Relaxed point defects in Gd3Pt (Pnma)

Each is one defect in a periodic cell, named by the atoms that it adds and removes. Nearby atoms may have rearranged, and its site needn't be the most stable one. Unless it was free, the lattice is the bulk crystal's, which may come from another functional.

One interstitial H atom (Gd12HPt4, net moment 94.2 μB), relaxed in r2SCAN with the lattice free:
17
Lattice="0.0166 0.0019 6.4624 7.1779 0.0027 0.0188 0.0041 9.9964 0.0027" pbc="T T T"
Pt 4.458 7.463 0.482
Gd 0.288 2.466 1.005
Gd 2.337 5.602 1.099
Gd 2.3 9.325 1.058
Gd 3.885 2.477 2.233
Gd 5.903 5.607 2.159
Gd 5.901 9.338 2.159
Pt 0.837 7.443 2.694
Pt 6.357 2.528 3.695
Gd 1.289 0.615 4.324
Gd 1.316 4.353 4.328
Gd 3.276 7.517 4.279
Gd 4.935 0.675 5.382
Gd 4.887 4.364 5.383
Gd 6.945 7.53 5.46
H 1.734 8.722 5.469
Pt 2.77 2.475 6.004
